Relaxed structures: amorphous SiO2/HfO2 with an oxide layer of 75% Ra and 25% Nd

Each slab has the added oxide between SiO2 below and HfO2 above. Learned potentials melted, quenched and relaxed it. DFT then relaxed only its middle, for up to 12 steps.

A slab (Hf24Nd2O105Ra6Si24), relaxed in r2SCAN:
161
Lattice="10.5 0 0 0 10.5 0 0 0 30" pbc="T T F"
O 4.816 9.271 5.316
O 5.303 1.534 5.443
O 2.946 6.941 5.54
O 7.318 10.379 5.528
O 1.127 8.597 5.631
O 5.71 4.229 5.744
Si 5.718 0.02 5.89
O 1.994 0.681 5.96
O 5.503 6.865 6.024
Si 4.252 7.87 6.032
O 0.053 6.23 6.107
O 7.854 5.862 6.242
Si 1.434 7.113 6.226
O 9.991 10.393 6.234
Si 5.011 2.874 6.325
O 3.381 3.003 6.291
O 0.699 2.908 6.4
Si 8.499 0.38 6.54
O 8.59 2.023 6.517
Si 6.28 5.552 6.531
Si 1.025 9.971 6.459
Si 2.096 2.129 6.716
Si 9.253 5.872 7.075
Si 9.8 2.844 7.247
O 5.594 0.103 7.513
O 3.852 8.416 7.499
O 9.397 4.352 7.613
O 1.685 7.072 7.845
O 5.571 2.79 7.869
O 1.512 9.627 7.989
O 8.112 10.235 7.983
O 6.005 5.307 8.132
O 2.183 1.842 8.32
O 9.069 6.907 8.338
Si 2.499 8.381 8.381
O 10.091 1.973 8.584
Si 6.66 10.375 8.695
Si 5.738 3.947 9.008
O 6.209 8.927 9.25
Si 0.99 1.944 9.404
O 7.124 3.436 9.721
Si 8.943 6.614 9.942
O 2.84 8.405 9.94
O 6.867 0.788 10.028
O 4.614 3.888 10.13
O 8.97 5.055 10.273
O 0.98 0.664 10.387
O 1.05 3.257 10.375
O 7.457 7.001 10.435
Si 6.478 8.224 10.659
O 10.114 7.159 10.948
Si 7.95 4.002 10.966
Si 3.745 8.844 11.216
O 5.049 7.818 11.297
O 4.098 10.38 11.352
Si 7.537 0.364 11.492
O 9.153 0.363 11.57
O 9.117 3.044 11.569
Nd 4.824 2.102 11.651
O 7.213 9.26 11.673
Si 0.208 0.619 11.802
Si 0.182 3.421 11.759
O 6.924 4.33 12.171
O 0.504 4.913 12.331
Si 10.231 6.405 12.435
O 2.958 8.265 12.535
O 6.754 1.181 12.592
O 0.603 2.029 12.61
O 0.87 9.962 12.682
O 8.828 6.32 13.145
O 0.71 7.353 13.343
Si 1.624 8.681 13.346
O 3.601 2.712 13.365
Ra 3.748 5.417 13.503
Hf 7.524 4.941 14.03
O 6.226 6.506 14.45
Ra 6.331 9.265 14.376
Nd 2.211 1.269 14.642
O 9.15 3.853 14.568
O 1.964 9.253 14.784
O 6.294 4.066 15.334
O 4.08 0.052 15.534
O 0.411 5.401 15.92
O 2.55 7.032 15.893
Si 9.533 4.529 15.98
O 8.129 9.771 16.051
O 0.653 0.755 16.181
O 8.303 5.628 16.245
O 4.113 5.056 16.292
O 2.054 3.077 16.422
Hf 5.928 5.866 16.429
Ra 10.363 8.128 16.38
Hf 3.421 8.786 16.37
O 5.165 7.815 16.75
Ra 4.848 2.421 16.865
Hf 2.188 5.279 16.915
O 9.771 3.482 17.215
Hf 0.69 2.045 17.561
O 2.457 9.472 17.911
Hf 7.934 10.053 17.913
O 6.111 0.28 18.442
O 9.529 0.71 18.401
O 6.099 5.215 18.365
O 1.448 6.521 18.381
O 8.293 8.291 18.557
O 2.718 4.377 18.816
O 2.353 1.506 18.966
Ra 9.408 5.485 19.234
O 0.31 2.699 19.824
O 7.186 2.717 19.816
Hf 2.526 10.006 19.816
Ra 5.98 7.896 20.039
Hf 5.973 4.317 20.1
Hf 2.494 6.251 20.102
O 3.119 8.12 20.093
Hf 5.972 1.18 20.241
O 4.524 2.716 20.198
Hf 2.41 3.092 20.246
Hf 9.622 1.195 20.322
O 7.762 0.172 20.72
O 4.245 5.378 20.748
O 0.683 10.459 20.697
O 4.293 10.482 20.705
O 1.068 5.061 20.821
O 7.458 5.357 20.83
O 2.488 1.388 22.401
O 5.983 1.385 22.402
O 9.488 1.383 22.407
O 2.49 6.638 22.409
O 5.985 6.634 22.412
O 9.485 6.634 22.411
O 2.482 4.111 22.603
O 5.984 4.11 22.603
O 9.488 4.107 22.602
O 2.484 9.362 22.606
O 5.986 9.357 22.601
O 9.485 9.358 22.598
Hf 0.735 5.223 22.896
Hf 4.234 5.224 22.896
Hf 7.737 5.224 22.894
Hf 0.734 10.474 22.888
Hf 4.237 10.472 22.889
Hf 7.735 10.473 22.888
Hf 2.485 2.635 23.988
Hf 5.983 2.637 23.986
Hf 9.486 2.638 23.989
Hf 2.485 7.888 23.993
Hf 5.986 7.886 23.993
Hf 9.486 7.89 23.99
O 0.743 1.342 24.361
O 4.237 1.342 24.36
O 7.728 1.345 24.358
O 0.733 3.782 24.421
O 4.231 3.782 24.417
O 7.737 3.784 24.414
O 0.741 6.594 24.365
O 4.235 6.591 24.371
O 7.737 6.594 24.367
O 0.731 9.035 24.415
O 4.237 9.032 24.414
O 7.736 9.035 24.414

A slab (Hf24Nd2O105Ra6Si24), relaxed in r2SCAN:
161
Lattice="10.5 0 0 0 10.5 0 0 0 30" pbc="T T F"
O 3.835 1.949 5.277
O 5.42 7.312 5.275
O 7.179 9.641 5.437
O 4.566 9.791 5.359
O 4.214 4.76 5.524
O 2.009 0.063 5.71
O 2.869 7.014 5.814
O 0.617 8.298 5.767
Si 5.799 8.831 5.842
O 9.753 10.49 5.769
Si 3.579 0.453 5.92
O 0.619 5.64 5.903
Si 4.319 6.324 6.019
O 7.817 1.751 6.126
Si 3.627 3.347 6.123
Si 8.202 0.136 6.249
O 2.006 3.444 6.3
Si 0.658 9.84 6.265
O 9.778 3.491 6.411
Si 1.352 7.005 6.363
Si 0.667 4.243 6.733
Si 8.435 2.931 7.111
O 5.976 8.555 7.435
O 3.978 0.544 7.498
O 4.425 3.103 7.518
O 7.401 4.099 7.634
O 4.625 6.351 7.622
O 8.092 10.269 7.843
O 0.725 9.852 7.874
O 1.272 7.04 7.996
O 0.771 4.534 8.331
Si 4.677 1.736 8.357
Si 5.634 7.336 8.448
O 8.822 2.155 8.477
O 6.238 1.427 8.681
Si 7.788 0.97 8.892
O 6.863 6.361 8.897
Si 7.206 4.807 9.088
Si 1.248 5.873 9.143
Si 1.314 10.156 9.345
O 2.674 9.297 9.472
O 1.354 1.303 9.623
O 5.022 8.065 9.731
O 3.942 1.861 9.759
O 8.62 4.842 9.837
O 2.671 5.738 9.907
O 6.126 4.049 10.053
O 8.015 0.299 10.341
O 0.204 6.261 10.307
Si 3.845 8.835 10.515
Si 9.278 5.837 10.939
O 0.638 10.018 10.929
O 4.419 10.215 11.169
Si 1.165 1.093 11.252
Si 4.091 1.326 11.259
O 8.498 7.118 11.429
O 8.045 2.534 11.488
Si 3.121 6.078 11.46
Si 5.542 4.074 11.578
O 3.307 7.726 11.565
O 4.58 5.35 11.704
Si 7.748 0.974 11.778
O 2.617 1.285 11.976
O 4.819 2.639 11.966
O 9.38 4.818 12.245
O 0.256 1.962 12.251
O 6.365 0.608 12.44
Si 8.272 3.71 12.588
O 2.129 5.56 12.56
O 6.753 4.327 12.704
O 8.873 0.451 12.876
Nd 9.163 8.51 13.038
Si 9.859 1.597 13.589
O 8.874 2.901 13.885
Hf 6.08 10.343 14.303
O 7.42 8.888 14.422
O 10.38 7.691 14.6
Nd 1.57 6.083 14.676
O 4.303 9.901 14.704
O 0.074 1.041 14.864
Ra 2.887 2.094 14.937
O 6.245 1.413 15.432
O 1.267 4.086 15.587
Ra 5.943 5.929 15.609
O 3.37 6.588 15.889
O 4.666 3.675 16.21
Ra 9.382 9.163 16.719
Ra 9.714 3.045 16.876
Hf 5.805 2.41 17.094
Ra 3.952 8.748 17.179
O 7.168 4.062 17.327
O 7.095 7.831 17.326
O 7.782 1.122 17.639
O 3.783 1.425 17.73
Ra 2.577 4.871 17.977
O 0.332 6.173 18.526
O 0.693 10.212 18.698
O 1.101 2.556 18.937
O 5.862 6.072 19.013
Hf 2.361 0.923 19.135
O 5.958 9.719 19.111
O 6.219 2.582 19.2
Hf 7.052 7.838 19.236
Hf 7.283 4.559 19.299
Hf 7.457 0.659 19.471
O 3.168 9.6 19.54
O 9.074 3.774 19.612
O 3.297 6.95 19.647
O 8.55 9.271 19.558
O 8.32 6.347 19.89
O 3.771 4.257 20.325
Hf 10.325 6.181 20.325
O 9.098 1.117 20.495
Hf 10.34 9.839 20.459
Hf 10.463 2.721 20.581
Hf 4.601 6.11 20.63
O 3.662 1.246 20.666
Hf 4.704 9.842 20.686
Hf 4.919 2.765 20.75
O 0.496 7.987 21.011
O 5.795 7.966 21.045
O 1.059 0.923 21.095
O 6.289 4.403 21.132
O 0.772 4.519 21.124
O 6.156 0.891 21.159
O 4.902 2.725 22.778
O 10.156 2.709 22.78
O 4.905 6.215 22.779
O 10.16 6.212 22.781
O 4.903 9.712 22.771
O 10.153 9.718 22.774
O 2.18 2.719 22.978
O 7.43 2.718 22.973
O 2.183 6.216 22.974
O 7.435 6.213 22.968
O 2.18 9.717 22.966
O 7.427 9.714 22.977
Hf 1.065 0.966 23.26
Hf 6.318 0.966 23.26
Hf 1.067 4.467 23.266
Hf 6.314 4.467 23.263
Hf 1.067 7.967 23.258
Hf 6.316 7.961 23.259
Hf 3.651 2.718 24.364
Hf 8.901 2.714 24.362
Hf 3.652 6.217 24.364
Hf 8.9 6.212 24.361
Hf 3.651 9.716 24.354
Hf 8.903 9.713 24.359
O 4.944 0.968 24.727
O 10.194 0.961 24.734
O 4.945 4.469 24.738
O 10.194 4.462 24.735
O 4.945 7.967 24.731
O 10.195 7.969 24.728
O 2.504 0.965 24.785
O 7.754 0.967 24.787
O 2.503 4.47 24.795
O 7.753 4.467 24.79
O 2.504 7.97 24.785
O 7.754 7.959 24.787

A slab (Hf24Nd2O105Ra6Si24), relaxed in r2SCAN:
161
Lattice="10.5 0 0 0 10.5 0 0 0 30" pbc="T T F"
O 3.696 0.195 5.253
O 1.957 2.213 5.29
O 0.95 10.071 5.339
O 6.264 9.827 5.453
O 7.103 7.134 5.626
O 8.821 9.131 5.636
Si 2.177 0.62 5.713
O 6.562 4.452 5.721
O 9.173 5.46 5.716
O 1.336 4.87 5.807
O 0.394 7.495 5.968
Si 5.102 0.3 6.109
O 3.919 3.954 6.065
Si 7.304 8.705 6.081
Si 10.387 9.056 6.124
O 5.554 1.892 6.229
Si 2.313 3.588 6.157
Si 7.601 5.665 6.163
Si 0.138 5.901 6.317
Si 5.445 3.518 6.523
O 2.238 0.575 7.321
O 4.855 10.169 7.593
O 2.057 3.175 7.704
O 6.982 8.707 7.694
O 10.259 9.547 7.666
O 7.612 5.646 7.785
O 0.058 5.784 7.932
O 5.776 3.847 8.113
Si 1.889 1.726 8.389
O 4.657 7.613 8.498
Si 5.565 8.991 8.459
O 0.335 1.472 8.785
Si 6.919 4.729 8.917
Si 10.296 10.442 8.995
O 2.437 5.914 9.248
O 8.719 0.275 9.31
O 8.194 3.875 9.439
Si 0.766 5.756 9.391
Si 3.497 7.15 9.552
O 2.732 1.643 9.747
O 2.587 8.444 9.845
O 5.88 9.472 9.952
O 0.202 4.431 10.18
O 6.241 5.396 10.183
O 0.404 7.058 10.32
O 0.434 9.729 10.293
Si 9.258 3.72 10.649
Si 8.169 1.005 10.664
Si 1.227 8.411 10.746
O 6.801 1.807 10.789
O 9.36 2.121 11.024
O 4.259 6.791 10.966
Si 2.978 2.107 11.271
O 3.68 3.55 11.367
Si 5.823 6.367 11.397
O 6.881 7.586 11.449
Si 6.619 9.199 11.373
O 7.926 10.129 11.607
O 4.072 1.042 11.851
O 8.665 4.45 11.975
O 1.667 2.034 12.233
O 1.623 8.347 12.302
Nd 5.814 3.035 12.396
O 5.527 9.417 12.533
O 5.582 5.516 12.722
Nd 3.041 5.393 12.77
Si 4.581 0.099 13.083
O 1.096 4.338 13.517
Si 1.15 2.721 13.622
Si 2.245 8.588 13.84
O 3.354 9.851 13.813
O 5.47 1.14 13.924
Hf 9.006 4.012 13.912
O 10.142 2.296 14
O 4.126 3.802 14.153
O 3.023 7.197 14.181
O 7.28 3.08 14.317
O 2.106 2.253 14.872
O 1.183 9.085 14.897
O 9.081 5.393 15.134
Si 3.388 3.121 15.433
Hf 6.362 1.896 15.724
Ra 9.932 0.499 16.027
Ra 5.194 6.038 16.018
O 7.311 0.337 16.21
O 4.338 2.01 16.2
O 3.103 4.336 16.444
Ra 0.628 5.543 16.746
Ra 2.776 10.156 16.819
O 0.232 2.905 17.205
O 6.888 3.127 17.269
O 4.418 8.185 17.283
O 0.216 9.027 17.777
Ra 7.325 8.805 18.136
Ra 3.942 2.979 18.822
O 5.199 6.112 18.933
O 6.021 1.1 19.049
O 1.851 1.306 19.04
O 9.095 1.243 19.054
Hf 0.253 2.632 19.131
Hf 7.415 2.57 19.117
O 2.134 6.689 19.087
O 9.467 6.843 19.116
Hf 3.984 7.756 19.173
Hf 0.613 8.112 19.389
O 2.5 9.197 19.589
O 9.064 3.887 19.722
O 1.341 4.173 19.768
O 5.25 9.042 19.924
O 6.305 3.796 20.11
O 7.679 9.56 20.566
Hf 2.039 0.293 20.74
Hf 9.157 5.665 20.665
Hf 5.854 0.174 20.808
Hf 5.54 5.442 20.808
Hf 2.263 5.524 20.838
O 0.235 9.517 20.781
Hf 9.14 0.29 20.875
O 3.842 4.347 21.017
O 3.915 1.061 21.164
O 7.402 6.414 21.204
O 3.893 6.901 21.23
O 0.401 1.58 21.258
O 7.476 1.562 21.285
O 0.431 6.584 21.286
O 2.161 0.305 22.93
O 5.666 0.305 22.93
O 9.164 0.304 22.931
O 2.169 5.555 22.93
O 5.67 5.555 22.927
O 9.166 5.554 22.929
O 2.17 2.832 23.13
O 5.671 2.833 23.127
O 9.169 2.833 23.128
O 2.168 8.084 23.124
O 5.667 8.083 23.122
O 9.169 8.082 23.125
Hf 0.418 1.721 23.416
Hf 3.921 1.722 23.415
Hf 7.419 1.72 23.416
Hf 0.419 6.971 23.412
Hf 3.918 6.971 23.41
Hf 7.418 6.971 23.409
Hf 2.17 4.306 24.517
Hf 5.671 4.31 24.515
Hf 9.169 4.306 24.516
Hf 2.167 9.558 24.515
Hf 5.667 9.555 24.514
Hf 9.166 9.557 24.515
O 0.415 0.352 24.889
O 3.915 0.353 24.886
O 7.416 0.353 24.891
O 0.418 3.16 24.944
O 3.922 3.163 24.941
O 7.419 3.163 24.941
O 0.419 5.602 24.885
O 3.921 5.603 24.884
O 7.418 5.606 24.887
O 0.417 8.411 24.937
O 3.918 8.411 24.938
O 7.415 8.412 24.934

A slab (Hf24Nd2O105Ra6Si24), relaxed in r2SCAN:
161
Lattice="10.5 0 0 0 10.5 0 0 0 30" pbc="T T F"
O 6.327 1.685 5.346
O 8.274 3.358 5.265
O 5.627 4.313 5.58
O 10.084 5.055 5.674
O 4.597 10.316 5.706
O 1.891 0.118 5.805
Si 6.782 3.162 5.837
O 0.167 2.249 5.979
Si 9.652 3.538 6.121
O 1.067 7.062 6.127
O 9.02 7.674 6.146
O 9.786 10.264 6.106
O 7.184 9.766 6.208
Si 5.993 0.391 6.274
O 3.271 8.268 6.346
O 3.303 5.57 6.421
Si 3.222 9.884 6.426
Si 0.534 0.724 6.508
Si 10.114 6.482 6.484
Si 8.67 9.215 6.637
Si 4.653 4.762 6.846
Si 2.508 6.942 6.838
O 6.888 3.154 7.465
O 4.352 3.371 7.682
O 9.363 3.619 7.704
O 5.704 0.952 7.798
O 5.41 5.811 7.812
O 3.261 10.345 7.978
O 0.81 0.624 8.138
O 9.987 6.098 8.076
Si 5.638 2.513 8.271
O 8.748 9.251 8.258
O 2.224 7.022 8.431
Si 9.175 4.836 8.743
O 6.569 7.898 8.756
Si 2.168 0.381 9.028
O 7.698 5.417 9.007
Si 6.348 6.304 9.012
Si 7.646 8.915 9.428
O 2.428 1.85 9.642
O 5.675 2.807 9.845
O 2.131 4.582 9.782
Si 2.311 6.225 9.852
O 1.954 9.728 10.104
O 6.875 10.196 10.146
O 9.718 4.375 10.188
O 5.996 6.032 10.522
Si 2.259 3.151 10.583
O 3.72 6.387 10.591
O 1.179 7.11 10.674
O 8.412 8.201 10.687
Si 1.399 8.657 11.154
Si 5.241 2.901 11.401
O 3.593 2.947 11.531
O 1.005 3.143 11.622
Si 6.632 0.054 11.725
Si 9.864 3.689 11.662
Si 4.901 5.911 11.733
O 0.051 9.326 11.766
O 5.999 1.559 12.018
O 8.992 2.399 11.968
Si 9.039 8.8 12.056
O 5.509 4.319 12.182
O 2.562 8.572 12.268
O 5.577 9.547 12.438
O 8.106 10.151 12.434
O 5.853 6.921 12.738
O 9.777 4.722 12.917
O 3.588 5.993 12.917
Si 2.917 7.426 13.343
O 9.172 7.74 13.25
Si 5.604 8.341 13.538
Nd 9.346 1.311 14.006
Nd 7.809 5.929 14.05
Ra 1.74 4.268 14.085
O 1.588 7.034 14.14
O 4.084 8.206 14.203
O 6.695 8.412 14.658
Hf 10.466 7.932 15.061
O 10.159 9.821 15.085
O 7.852 1.429 15.51
O 0.341 2.39 15.462
O 8.381 4.324 15.804
O 6.252 5.811 15.82
O 8.944 6.996 15.907
Ra 5.903 2.872 16.207
O 0.956 4.956 16.609
O 1.2 7.875 16.673
Ra 7.551 9.648 16.721
O 5.1 0.344 16.832
Hf 9.926 3.617 16.777
Ra 4.151 7.614 16.907
Ra 1.268 0.323 17.135
Hf 7.582 5.892 17.285
Hf 0.693 6.429 18.007
O 9.444 5.212 18.127
O 6.593 7.373 18.238
O 6.673 4.441 18.294
O 3.004 2.062 18.363
O 9.679 2.703 18.565
O 9.797 7.909 18.624
O 3.136 9.522 18.575
Hf 4.668 0.586 18.711
O 2.594 6.259 18.878
O 5.844 2.144 19.234
O 5.969 9.676 19.368
O 1.112 0.588 19.926
Hf 6.059 3.942 20.082
Hf 9.522 4.243 20.053
O 0.386 5.827 20.13
O 5.145 5.909 20.12
Hf 6.089 7.853 20.111
Hf 2.378 2.213 20.191
Ra 8.569 0.683 20.276
O 8.171 5.844 20.325
Hf 2.391 9.617 20.402
Hf 9.524 7.33 20.457
O 3.648 0.729 20.638
Hf 3.262 5.912 20.665
O 3.937 3.741 20.753
O 7.829 3.242 20.885
O 0.701 3.25 20.895
O 4.019 8.036 20.884
O 7.828 8.47 20.927
O 0.791 8.432 20.965
O 2.477 9.904 22.55
O 2.477 4.655 22.555
O 5.978 4.659 22.556
O 9.469 4.66 22.557
O 5.978 9.908 22.552
O 9.468 9.908 22.551
O 2.48 2.129 22.745
O 9.479 2.132 22.749
O 2.479 7.378 22.747
O 9.478 7.381 22.749
O 5.982 2.131 22.751
O 5.979 7.38 22.752
Hf 0.73 3.244 23.037
Hf 4.23 3.244 23.037
Hf 7.729 3.249 23.04
Hf 0.73 8.492 23.033
Hf 4.231 8.493 23.034
Hf 7.729 8.498 23.037
Hf 2.48 0.657 24.133
Hf 5.98 0.658 24.137
Hf 9.479 0.659 24.135
Hf 2.48 5.907 24.137
Hf 5.98 5.908 24.141
Hf 9.478 5.91 24.14
O 0.728 4.614 24.508
O 4.229 4.613 24.51
O 7.727 4.615 24.518
O 0.727 9.863 24.503
O 4.229 9.862 24.505
O 7.728 9.864 24.513
O 0.731 1.804 24.562
O 4.229 1.803 24.563
O 7.731 1.806 24.563
O 0.73 7.055 24.563
O 4.229 7.055 24.564
O 7.731 7.057 24.566

A slab (Hf24Nd2O105Ra6Si24), relaxed in r2SCAN:
161
Lattice="10.5 0 0 0 10.5 0 0 0 30" pbc="T T F"
O 10.432 10.447 5.066
O 2.629 0.649 5.167
O 0.204 5.222 5.164
O 7.85 9.579 5.189
O 0.784 2.546 5.344
O 2.8 4.302 5.283
O 5.471 4.987 5.395
O 8.093 5.905 5.355
O 6.049 7.687 5.548
O 9.876 7.841 5.517
Si 1.084 0.961 5.647
O 5.212 10.276 5.563
Si 1.238 4.073 5.745
Si 9.383 9.387 5.759
O 4.524 2.376 5.879
Si 6.55 6.152 5.862
Si 9.622 6.257 5.864
Si 6.425 9.243 5.947
Si 4.026 0.804 6.035
Si 4.257 4.004 5.979
O 1.032 0.646 7.235
O 1.184 4.244 7.357
O 9.28 9.691 7.364
O 4.113 4.438 7.536
O 6.723 6.075 7.456
O 9.85 6.064 7.483
O 6.734 9.429 7.549
O 3.598 0.367 7.568
Si 8.024 10.09 8.312
Si 2.177 0.593 8.357
O 7.815 1.216 8.403
Si 0.467 5.274 8.377
O 4.56 7.794 8.53
O 5.628 2.714 8.682
Si 5.877 6.783 8.742
Si 4.834 4.096 8.903
O 2.354 9.636 9.152
O 2.049 1.837 9.341
O 10.112 4.351 9.359
O 1.649 5.8 9.434
Si 6.978 2.139 9.466
O 5.42 5.427 9.541
Si 3.776 8.868 9.567
O 6.852 7.501 9.739
O 8.38 9.52 9.764
O 7.761 3.458 9.915
O 3.548 3.907 9.985
O 4.805 10.039 10.032
Si 9.303 3.562 10.529
Si 2.73 2.52 10.6
Si 2.305 4.998 10.684
Si 7.879 8.279 10.712
O 6.403 1.378 10.793
O 9.8 2.142 10.941
O 3.45 8.002 10.861
O 9.064 7.192 10.993
Si 5.095 0.494 11.313
O 1.731 3.581 11.338
O 3.807 1.65 11.358
O 9.256 4.634 11.769
O 2.814 5.828 11.911
O 7.296 8.867 12.039
Si 9.196 6.173 12.248
Si 3.235 7.396 12.338
O 5.221 0.004 12.786
Ra 8.811 0.638 12.872
O 0.095 6.455 13.01
O 2.01 8.154 13.039
O 7.99 6.34 13.321
O 4.483 7.302 13.289
O 10.101 9.069 13.74
Si 0.584 7.85 13.804
Ra 5.351 2.879 13.931
Nd 6.224 8.452 14.07
O 7.705 3.954 14.578
Ra 0.775 4.075 14.646
Si 7.769 5.546 14.796
O 9.962 1.673 14.896
O 6.882 0.83 15.191
O 6.489 6.368 15.342
O 0.941 7.369 15.305
O 3.464 4.103 15.426
O 4.041 1.413 15.818
O 9.06 5.791 15.775
O 5.172 9.068 16.04
Ra 1.211 0.31 16.256
Nd 8.412 2.341 16.414
Ra 3.482 6.832 16.442
Hf 5.565 0.385 16.589
O 6.029 3.371 16.932
Hf 4.08 3.157 17.039
Hf 10.353 6.8 17.034
O 0.005 3.151 17.052
O 1.306 5.42 17.079
O 8.811 8.18 17.374
O 1.046 8.222 17.849
O 7.17 0.801 17.982
Ra 6.95 6.116 18.053
O 9.726 0.746 18.183
O 2.322 2.216 18.168
O 4.75 1.451 18.327
O 3.503 4.682 18.348
Hf 1.038 3.934 18.427
Hf 8.393 9.618 18.609
O 9.858 5.532 18.775
O 6.556 8.813 18.908
O 3.277 9.113 19.017
Hf 6.41 1.828 19.692
O 4.849 6.691 19.663
Hf 1.45 8.595 19.687
Hf 3.358 1.583 19.824
O 10.251 3.037 19.909
O 7.582 3.522 19.858
O 9.955 9.383 19.9
Hf 4.959 8.718 19.982
Hf 10.099 1.028 20.111
O 4.826 3.108 20.216
Hf 4.026 4.988 20.253
O 1.696 0.205 20.394
O 5.012 0.263 20.436
O 2.34 3.438 20.445
O 2.024 6.811 20.418
O 8.004 0.602 20.529
Hf 9.05 4.781 20.46
O 7.99 6.501 20.697
O 5.781 8.577 21.904
O 0.362 5.081 21.966
O 5.597 5.377 22
O 0.469 1.526 22.111
O 5.842 1.669 22.219
O 3.107 5.173 22.221
O 0.626 8.586 22.162
O 3.03 8.635 22.162
O 3.047 1.517 22.307
Hf 2.207 3.381 22.449
O 8.302 4.874 22.511
Hf 2.001 6.835 22.467
Hf 1.919 10.331 22.531
Hf 7.034 10.33 22.455
Hf 7.243 6.7 22.638
O 8.278 8.726 22.682
O 8.353 1.241 23.107
Hf 7.154 3.179 23.597
Hf 4.517 8.608 23.576
Hf 9.881 5.059 23.695
Hf 4.637 5.309 23.73
Hf 9.939 8.401 23.733
Hf 4.569 1.422 23.829
Hf 10.114 1.722 23.828
O 3.793 3.386 23.899
O 0.878 3.385 23.974
O 0.687 6.811 24.037
O 5.866 7.138 24.012
O 5.812 10.145 24.024
O 3.374 6.926 24.065
O 3.263 10.268 24.138
O 8.747 6.751 24.156
O 0.285 10.296 24.181
O 8.965 3.331 24.537
O 6.325 4.664 24.516
O 6.095 2.112 24.836

A slab (Hf24Nd2O105Ra6Si24), relaxed in r2SCAN:
161
Lattice="10.5 0 0 0 10.5 0 0 0 30" pbc="T T F"
O 8.019 7.15 5.265
O 6.321 9.27 5.37
O 5.318 6.712 5.516
O 8.17 0.663 5.72
O 4.869 4.063 5.657
Si 6.573 7.713 5.843
O 5.598 1.404 5.892
O 0.346 6.641 5.912
O 3.066 2.214 6.07
Si 6.651 0.181 6.157
O 2.818 5.676 6.163
O 0.367 1.914 6.308
Si 4.449 5.534 6.257
Si 9.285 6.987 6.303
Si 4.62 2.615 6.39
O 8.524 3.012 6.489
Si 9.27 1.555 6.585
O 1.88 10.378 6.635
Si 1.857 1.486 6.867
Si 1.638 6.504 6.914
O 9.398 8.479 6.956
O 8.886 5.684 7.186
O 2.342 7.92 7.234
O 6.735 7.722 7.463
Si 8.494 4.187 7.602
O 6.513 10.289 7.755
O 9.37 0.597 7.908
O 4.791 5.529 7.852
Si 1.972 9.331 7.868
O 4.869 2.918 7.991
Si 9.541 9.507 8.212
O 7.057 4.287 8.302
O 1.124 5.967 8.38
O 2.27 1.735 8.455
O 9.59 3.572 8.63
Si 5.484 4.293 8.647
Si 6.81 8.898 8.572
O 0.569 9.319 8.705
O 3.149 9.835 8.861
O 8.328 9.071 9.198
O 5.827 8.461 9.728
Si 1.283 6.621 9.942
Si 1.939 1.751 10.079
Si 9.493 3.073 10.214
O 5.197 4.202 10.182
O 2.102 8.027 10.328
O 0.506 2.466 10.444
Si 2.845 9.512 10.436
O 10.26 6.732 10.525
O 7.477 6.522 10.563
O 2.236 5.559 10.75
O 1.853 0.272 10.778
O 8.249 2.097 10.771
O 3.261 2.438 10.799
Si 6.132 7.386 10.904
O 9.238 4.438 11.042
O 4.784 6.529 11.037
Si 8.923 6.031 11.234
Si 4.509 3.322 11.329
O 4.131 9.655 11.407
Si 3.477 5.94 11.784
Si 7.246 1.828 12.113
O 5.785 2.649 12.062
O 6.608 0.299 12.156
O 6.266 8.293 12.238
O 3.903 4.431 12.37
Si 5.383 9.699 12.5
O 8.785 6.253 12.789
O 2.957 6.846 12.957
O 8.057 2.323 13.416
Ra 0.821 5.1 13.672
O 4.839 9.678 13.983
Ra 8.229 8.429 14.271
O 0.738 2.562 14.416
Nd 6.97 4.873 14.485
O 9.663 0.013 14.864
Hf 9.543 1.89 14.966
O 0.101 7.348 15.003
Nd 3.894 7.419 14.98
Ra 3.619 2.548 15.11
O 5.981 6.81 15.1
O 3.197 5.183 15.378
O 6.036 3.318 15.575
O 8.667 5.65 15.688
Si 10.006 6.413 16.204
O 0.61 5.264 16.52
Ra 0.919 9.517 16.622
O 9.531 2.136 16.93
O 2.769 7.369 17.015
Hf 2.501 5.27 17.23
O 9.672 7.509 17.382
O 2.967 3.289 17.574
Ra 6.547 2.222 17.996
Ra 6.392 7.362 17.973
O 4.096 5.861 18.729
O 4.369 8.83 18.732
O 8.459 0.388 18.78
O 1.206 0.727 18.814
Hf 9.864 1.883 18.948
O 4.376 1.031 18.966
O 1.292 5.986 19.008
O 8.301 6.143 19.127
O 1.133 8.558 19.076
Hf 2.72 2.124 19.286
Hf 2.933 7.612 19.277
Hf 10.029 7.167 19.401
O 0.857 3.196 19.579
O 8.643 3.231 19.661
O 6.156 3.986 19.807
O 6.499 8.98 20.13
Hf 4.737 10.088 20.377
O 3.161 3.671 20.543
Hf 7.901 4.844 20.526
Hf 4.68 5.036 20.535
Hf 1.362 4.774 20.635
O 9.629 8.736 20.556
Hf 1.133 10.028 20.57
Hf 8.024 10.127 20.571
O 2.946 8.969 20.811
O 6.392 0.863 21.03
O 9.97 0.875 20.952
O 2.693 0.958 21.017
O 10.006 5.808 20.994
O 2.893 6.241 21.029
O 6.312 6.156 21.083
O 1.133 4.958 22.68
O 4.628 4.959 22.683
O 8.138 4.962 22.682
O 1.128 10.209 22.675
O 4.638 10.21 22.676
O 8.133 10.211 22.675
O 1.137 2.237 22.863
O 4.631 2.238 22.868
O 8.134 2.237 22.869
O 1.134 7.483 22.873
O 4.633 7.485 22.87
O 8.131 7.486 22.871
Hf 2.883 1.12 23.154
Hf 6.383 1.12 23.157
Hf 9.884 1.118 23.155
Hf 2.883 6.366 23.165
Hf 6.382 6.37 23.162
Hf 9.882 6.367 23.165
Hf 1.135 3.702 24.261
Hf 4.632 3.702 24.263
Hf 8.136 3.702 24.262
Hf 1.133 8.953 24.26
Hf 4.634 8.954 24.259
Hf 8.133 8.957 24.26
O 2.878 4.993 24.639
O 6.383 4.996 24.633
O 9.887 4.995 24.639
O 2.88 10.243 24.622
O 6.385 10.249 24.631
O 9.882 10.247 24.63
O 2.883 2.55 24.688
O 6.383 2.556 24.684
O 9.886 2.553 24.682
O 2.885 7.803 24.691
O 6.381 7.806 24.688
O 9.881 7.805 24.688
